Relaxed surfaces of NiPt2Sn6 (P4bm)

Miller indices refer to the conventional cell with roughly a = 6.4 Å, c = 9.2 Å. A slab's termination, or an adsorbate's site, needn't be the most stable one. Unless it was free, the lattice is the bulk crystal's, which may come from another functional.

A (112) slab (6 Ni, 12 Pt and 36 Sn atoms), relaxed in RPBE with the first 18 atoms held:
54
Lattice="9.2608 0 0 0 13.2451 0 0 0 23.232" pbc="T T F"
Sn 6.946 2.953 10.497
Sn 0.004 7.413 10.45
Sn 4.626 7.413 10.45
Pt 0 4.592 10.929
Pt 4.63 4.592 10.929
Sn 2.315 11.43 11.111
Sn 6.946 11.401 11.141
Sn 0.837 1.919 11.554
Sn 3.794 1.919 11.554
Pt 2.315 8.591 11.602
Pt 6.946 8.591 11.602
Sn 2.315 5.792 12.109
Sn 6.946 5.797 12.103
Ni 0 12.531 12.217
Ni 4.63 12.531 12.217
Sn 6.946 0.886 12.611
Sn 0.021 9.797 12.782
Sn 4.609 9.797 12.782
Sn 2.315 6.49 6.845
Sn 4.639 10.679 7.105
Sn 9.252 10.679 7.105
Sn 2.315 1.328 7.776
Sn 6.946 1.462 7.777
Pt 0.099 7.898 7.825
Pt 4.532 7.898 7.825
Sn 5.232 5.086 8.124
Sn 8.659 5.086 8.124
Pt 2.315 11.83 8.361
Pt 6.946 11.787 8.385
Sn 6.946 8.961 8.608
Sn 2.315 9.122 8.788
Ni 0.018 2.483 9.035
Ni 4.613 2.483 9.035
Sn 2.315 4.121 9.045
Sn 4.669 13.049 9.422
Sn 9.223 13.049 9.422
Sn 4.649 4.128 13.824
Sn 9.242 4.128 13.824
Sn 2.315 12.915 14.015
Pt 0.008 1.353 14.167
Pt 4.622 1.353 14.167
Sn 2.315 8.088 14.43
Sn 6.946 8.31 14.605
Pt 2.315 5.321 14.828
Pt 6.946 5.378 14.81
Sn 5.298 11.946 14.988
Sn 8.594 11.946 14.988
Ni 0.107 9.267 15.277
Ni 4.523 9.267 15.277
Sn 2.315 2.539 15.514
Sn 6.946 2.49 15.484
Sn 4.656 6.606 16.016
Sn 9.235 6.606 16.016
Sn 2.315 10.627 16.169

A (112) slab (6 Ni, 12 Pt and 36 Sn atoms), relaxed in RPBE with the first 33 atoms held:
54
Lattice="9.2608 0 0 0 13.2451 0 0 0 23.232" pbc="T T F"
Sn 2.315 10.627 5.813
Sn 4.656 6.606 5.966
Sn 9.235 6.606 5.966
Sn 2.315 2.539 6.468
Sn 6.946 2.49 6.498
Ni 0.107 9.267 6.705
Ni 4.523 9.267 6.705
Sn 5.298 11.946 6.994
Sn 8.594 11.946 6.994
Pt 2.315 5.321 7.155
Pt 6.946 5.378 7.172
Sn 6.946 8.31 7.378
Sn 2.315 8.088 7.552
Pt 0.008 1.353 7.815
Pt 4.622 1.353 7.815
Sn 2.315 12.915 7.967
Sn 4.649 4.128 8.158
Sn 9.242 4.128 8.158
Sn 0.021 9.797 9.2
Sn 4.609 9.797 9.2
Sn 6.946 0.886 9.371
Ni 0 12.531 9.765
Ni 4.63 12.531 9.765
Sn 2.315 5.792 9.873
Sn 6.946 5.797 9.879
Sn 0.837 1.919 10.428
Sn 3.794 1.919 10.428
Pt 2.315 8.591 10.38
Pt 6.946 8.591 10.38
Sn 6.946 11.401 10.841
Sn 2.315 11.43 10.871
Pt 0 4.592 11.053
Pt 4.63 4.592 11.053
Sn 4.648 7.38 11.466
Sn 9.243 7.38 11.466
Sn 6.946 2.945 11.59
Sn 4.667 13.048 12.564
Sn 9.224 13.048 12.564
Sn 2.315 4.109 12.947
Ni 0.034 2.483 12.956
Ni 4.597 2.483 12.956
Sn 2.315 9.1 13.165
Sn 6.946 8.948 13.345
Pt 2.315 11.811 13.615
Pt 6.946 11.774 13.593
Sn 5.217 5.086 13.864
Sn 8.674 5.086 13.864
Pt 0.093 7.879 14.105
Pt 4.538 7.879 14.105
Sn 2.315 1.311 14.218
Sn 6.946 1.415 14.258
Sn 4.638 10.653 14.856
Sn 9.253 10.653 14.856
Sn 2.315 6.497 15.131

A (112) slab with C added as an adsorbate (1 C, 6 Ni, 12 Pt and 36 Sn atoms), relaxed in RPBE with the first 34 atoms held:
55
Lattice="9.2608 0 0 0 13.2451 0 0 0 23.232" pbc="T T F"
Sn 2.315 6.49 5.595
Sn 4.639 10.679 5.855
Sn 9.252 10.679 5.855
Sn 2.315 1.328 6.526
Sn 6.946 1.462 6.527
Pt 0.099 7.898 6.575
Pt 4.532 7.898 6.575
Sn 5.232 5.086 6.874
Sn 8.659 5.086 6.874
Pt 2.315 11.83 7.111
Pt 6.946 11.787 7.135
Sn 6.946 8.961 7.358
Sn 2.315 9.122 7.538
Ni 0.018 2.483 7.785
Ni 4.613 2.483 7.785
Sn 2.315 4.121 7.795
Sn 4.669 13.049 8.172
Sn 9.223 13.049 8.172
Sn 6.946 2.953 9.247
Sn 0.004 7.413 9.2
Sn 4.626 7.413 9.2
Pt 0 4.592 9.679
Pt 4.63 4.592 9.679
Sn 2.315 11.43 9.861
Sn 6.946 11.401 9.891
Sn 0.837 1.919 10.304
Sn 3.794 1.919 10.304
Pt 2.315 8.591 10.352
Pt 6.946 8.591 10.352
Sn 2.315 5.792 10.859
Sn 6.946 5.797 10.853
Ni 0 12.531 10.967
Ni 4.63 12.531 10.967
Sn 6.946 0.886 11.361
Sn 4.662 9.839 11.445
Sn 0.007 9.869 11.383
Sn 4.689 4.081 12.572
Sn 0.038 4.151 12.587
Sn 2.185 12.855 12.755
Pt 9.259 1.397 12.913
Pt 4.604 1.272 12.951
Sn 2.445 8.108 13.149
Sn 7.144 8.318 13.331
Pt 7.025 5.381 13.544
Pt 2.389 5.329 13.571
Sn 8.461 12.092 13.724
Sn 5.308 11.918 13.758
Ni 0.374 9.523 13.901
Ni 4.72 9.218 13.959
C 1.283 11.178 14.095
Sn 2.336 2.545 14.284
Sn 6.956 2.509 14.262
Sn 4.763 6.598 14.724
Sn 0.095 6.656 14.784
Sn 2.814 10.32 15.433

A (112) slab with C added as an adsorbate (1 C, 6 Ni, 12 Pt and 36 Sn atoms), relaxed in RPBE with the first 33 atoms held:
55
Lattice="9.2608 0 0 0 13.2451 0 0 0 23.232" pbc="T T F"
Sn 2.315 10.627 5.813
Sn 4.656 6.606 5.966
Sn 9.235 6.606 5.966
Sn 2.315 2.539 6.468
Sn 6.946 2.49 6.498
Ni 0.107 9.267 6.705
Ni 4.523 9.267 6.705
Sn 5.298 11.946 6.994
Sn 8.594 11.946 6.994
Pt 2.315 5.321 7.155
Pt 6.946 5.378 7.172
Sn 6.946 8.31 7.378
Sn 2.315 8.088 7.552
Pt 0.008 1.353 7.815
Pt 4.622 1.353 7.815
Sn 2.315 12.915 7.967
Sn 4.649 4.128 8.158
Sn 9.242 4.128 8.158
Sn 0.021 9.797 9.2
Sn 4.609 9.797 9.2
Sn 6.946 0.886 9.371
Ni 0 12.531 9.765
Ni 4.63 12.531 9.765
Sn 2.315 5.792 9.873
Sn 6.946 5.797 9.879
Sn 0.837 1.919 10.428
Sn 3.794 1.919 10.428
Pt 2.315 8.591 10.38
Pt 6.946 8.591 10.38
Sn 6.946 11.401 10.841
Sn 2.315 11.43 10.871
Pt 0 4.592 11.053
Pt 4.63 4.592 11.053
Sn 4.659 7.388 11.472
Sn 9.233 7.388 11.472
Sn 6.946 2.966 11.653
Sn 0.015 13.031 12.608
Sn 4.615 13.031 12.608
Sn 2.315 4.677 12.875
Ni 0.492 2.471 13.046
Ni 4.139 2.471 13.046
Sn 2.315 9.05 13.174
C 2.315 2.452 13.28
Sn 6.946 8.945 13.312
Pt 2.315 11.73 13.643
Pt 6.946 11.759 13.58
Sn 5.373 5.068 13.844
Sn 8.518 5.068 13.844
Pt 0.062 7.876 14.127
Pt 4.568 7.876 14.127
Sn 6.946 1.381 14.266
Sn 2.315 0.931 14.922
Sn 4.666 10.616 14.875
Sn 9.225 10.616 14.875
Sn 2.315 6.597 15.215

A (112) slab with C added as an adsorbate (1 C, 6 Ni, 12 Pt and 36 Sn atoms), relaxed in RPBE with the first 33 atoms held:
55
Lattice="9.2608 0 0 0 13.2451 0 0 0 23.232" pbc="T T F"
Sn 2.315 10.627 5.813
Sn 4.656 6.606 5.966
Sn 9.235 6.606 5.966
Sn 2.315 2.539 6.468
Sn 6.946 2.49 6.498
Ni 0.107 9.267 6.705
Ni 4.523 9.267 6.705
Sn 5.298 11.946 6.994
Sn 8.594 11.946 6.994
Pt 2.315 5.321 7.155
Pt 6.946 5.378 7.172
Sn 6.946 8.31 7.378
Sn 2.315 8.088 7.552
Pt 0.008 1.353 7.815
Pt 4.622 1.353 7.815
Sn 2.315 12.915 7.967
Sn 4.649 4.128 8.158
Sn 9.242 4.128 8.158
Sn 0.021 9.797 9.2
Sn 4.609 9.797 9.2
Sn 6.946 0.886 9.371
Ni 0 12.531 9.765
Ni 4.63 12.531 9.765
Sn 2.315 5.792 9.873
Sn 6.946 5.797 9.879
Sn 0.837 1.919 10.428
Sn 3.794 1.919 10.428
Pt 2.315 8.591 10.38
Pt 6.946 8.591 10.38
Sn 6.946 11.401 10.841
Sn 2.315 11.43 10.871
Pt 0 4.592 11.053
Pt 4.63 4.592 11.053
Sn 4.65 7.368 11.459
Sn 9.247 7.379 11.464
Sn 6.846 2.889 11.758
Sn 0.054 12.901 12.562
Sn 4.723 13.07 12.57
Ni 4.364 2.503 12.947
Sn 2.27 4.146 12.935
Ni 9.21 2.726 12.965
Sn 2.332 9.074 13.16
Sn 6.954 8.931 13.345
Pt 2.405 11.769 13.626
Pt 6.991 11.757 13.606
Sn 8.547 5.209 13.847
Sn 5.206 5.102 13.878
C 0.259 1.374 14.146
Pt 0.099 7.9 14.117
Pt 4.545 7.872 14.1
Sn 2.461 1.181 14.518
Sn 7.361 1.137 14.725
Sn 0.039 10.615 14.894
Sn 4.681 10.641 14.872
Sn 2.303 6.468 15.104

A (112) slab (6 Ni, 12 Pt and 36 Sn atoms), relaxed in RPBE with the first 34 atoms held:
54
Lattice="9.2608 0 0 0 13.2451 0 0 0 23.232" pbc="T T F"
Sn 2.315 6.49 5.595
Sn 4.639 10.679 5.855
Sn 9.252 10.679 5.855
Sn 2.315 1.328 6.526
Sn 6.946 1.462 6.527
Pt 0.099 7.898 6.575
Pt 4.532 7.898 6.575
Sn 5.232 5.086 6.874
Sn 8.659 5.086 6.874
Pt 2.315 11.83 7.111
Pt 6.946 11.787 7.135
Sn 6.946 8.961 7.358
Sn 2.315 9.122 7.538
Ni 0.018 2.483 7.785
Ni 4.613 2.483 7.785
Sn 2.315 4.121 7.795
Sn 4.669 13.049 8.172
Sn 9.223 13.049 8.172
Sn 6.946 2.953 9.247
Sn 0.004 7.413 9.2
Sn 4.626 7.413 9.2
Pt 0 4.592 9.679
Pt 4.63 4.592 9.679
Sn 2.315 11.43 9.861
Sn 6.946 11.401 9.891
Sn 0.837 1.919 10.304
Sn 3.794 1.919 10.304
Pt 2.315 8.591 10.352
Pt 6.946 8.591 10.352
Sn 2.315 5.792 10.859
Sn 6.946 5.797 10.853
Ni 0 12.531 10.967
Ni 4.63 12.531 10.967
Sn 6.946 0.886 11.361
Sn 0.002 9.856 11.446
Sn 4.631 9.856 11.445
Sn 4.645 4.122 12.578
Sn 9.249 4.122 12.579
Sn 2.324 12.918 12.762
Pt 0.01 1.352 12.919
Pt 4.629 1.354 12.921
Sn 2.318 8.102 13.147
Sn 6.947 8.323 13.334
Pt 2.318 5.326 13.579
Pt 6.949 5.38 13.554
Sn 5.313 11.942 13.729
Sn 8.594 11.944 13.728
Ni 0.108 9.282 13.957
Ni 4.531 9.281 13.956
Sn 6.95 2.499 14.247
Sn 2.318 2.549 14.298
Sn 4.653 6.636 14.739
Sn 9.244 6.637 14.738
Sn 2.321 10.632 14.893

A (112) slab with CH3 added as an adsorbate (1 C, 3 H, 6 Ni, 12 Pt and 36 Sn atoms), relaxed in RPBE with the first 33 atoms held:
58
Lattice="9.2608 0 0 0 13.2451 0 0 0 23.232" pbc="T T F"
Sn 2.315 10.627 5.813
Sn 4.656 6.606 5.966
Sn 9.235 6.606 5.966
Sn 2.315 2.539 6.468
Sn 6.946 2.49 6.498
Ni 0.107 9.267 6.705
Ni 4.523 9.267 6.705
Sn 5.298 11.946 6.994
Sn 8.594 11.946 6.994
Pt 2.315 5.321 7.155
Pt 6.946 5.378 7.172
Sn 6.946 8.31 7.378
Sn 2.315 8.088 7.552
Pt 0.008 1.353 7.815
Pt 4.622 1.353 7.815
Sn 2.315 12.915 7.967
Sn 4.649 4.128 8.158
Sn 9.242 4.128 8.158
Sn 0.021 9.797 9.2
Sn 4.609 9.797 9.2
Sn 6.946 0.886 9.371
Ni 0 12.531 9.765
Ni 4.63 12.531 9.765
Sn 2.315 5.792 9.873
Sn 6.946 5.797 9.879
Sn 0.837 1.919 10.428
Sn 3.794 1.919 10.428
Pt 2.315 8.591 10.38
Pt 6.946 8.591 10.38
Sn 6.946 11.401 10.841
Sn 2.315 11.43 10.871
Pt 0 4.592 11.053
Pt 4.63 4.592 11.053
Sn 4.65 7.371 11.44
Sn 9.241 7.371 11.44
Sn 6.945 2.929 11.585
Sn 4.663 13.071 12.585
Sn 9.228 13.071 12.586
Sn 2.315 4.036 12.867
Ni 0.018 2.497 12.971
Ni 4.612 2.497 12.971
Sn 2.315 9.155 13.178
Sn 6.946 8.937 13.338
Pt 6.946 11.763 13.579
Pt 2.315 11.861 13.624
Sn 5.359 5.079 13.823
Sn 8.532 5.079 13.823
Pt 0.102 7.85 14.077
Pt 4.528 7.849 14.077
Sn 2.315 1.319 14.322
Sn 6.946 1.415 14.293
Sn 2.315 6.351 14.814
Sn 4.64 10.638 14.855
Sn 9.251 10.639 14.855
C 2.317 5.924 16.99
H 3.195 5.315 17.233
H 1.398 5.385 17.249
H 2.359 6.879 17.528

A (112) slab with CH3 added as an adsorbate (1 C, 3 H, 6 Ni, 12 Pt and 36 Sn atoms), relaxed in RPBE with the first 34 atoms held:
58
Lattice="9.2608 0 0 0 13.2451 0 0 0 23.232" pbc="T T F"
Sn 2.315 6.49 5.595
Sn 4.639 10.679 5.855
Sn 9.252 10.679 5.855
Sn 2.315 1.328 6.526
Sn 6.946 1.462 6.527
Pt 0.099 7.898 6.575
Pt 4.532 7.898 6.575
Sn 5.232 5.086 6.874
Sn 8.659 5.086 6.874
Pt 2.315 11.83 7.111
Pt 6.946 11.787 7.135
Sn 6.946 8.961 7.358
Sn 2.315 9.122 7.538
Ni 0.018 2.483 7.785
Ni 4.613 2.483 7.785
Sn 2.315 4.121 7.795
Sn 4.669 13.049 8.172
Sn 9.223 13.049 8.172
Sn 6.946 2.953 9.247
Sn 0.004 7.413 9.2
Sn 4.626 7.413 9.2
Pt 0 4.592 9.679
Pt 4.63 4.592 9.679
Sn 2.315 11.43 9.861
Sn 6.946 11.401 9.891
Sn 0.837 1.919 10.304
Sn 3.794 1.919 10.304
Pt 2.315 8.591 10.352
Pt 6.946 8.591 10.352
Sn 2.315 5.792 10.859
Sn 6.946 5.797 10.853
Ni 0 12.531 10.967
Ni 4.63 12.531 10.967
Sn 6.946 0.886 11.361
Sn 4.633 9.853 11.448
Sn 9.258 9.853 11.448
Sn 4.67 4.132 12.583
Sn 9.221 4.132 12.583
Sn 2.315 12.866 12.761
Pt 0.016 1.348 12.927
Pt 4.614 1.348 12.927
Sn 2.315 8.089 13.144
Sn 6.946 8.308 13.347
Pt 2.315 5.315 13.573
Pt 6.946 5.391 13.569
Sn 5.308 11.936 13.732
Sn 8.583 11.936 13.732
Ni 0.106 9.269 13.961
Ni 4.525 9.269 13.961
Sn 2.315 2.525 14.148
Sn 6.946 2.479 14.266
Sn 4.642 6.625 14.761
Sn 9.249 6.625 14.761
Sn 2.315 10.59 14.916
C 2.315 2.324 16.353
H 2.315 1.257 16.606
H 1.416 2.81 16.749
H 3.214 2.81 16.749
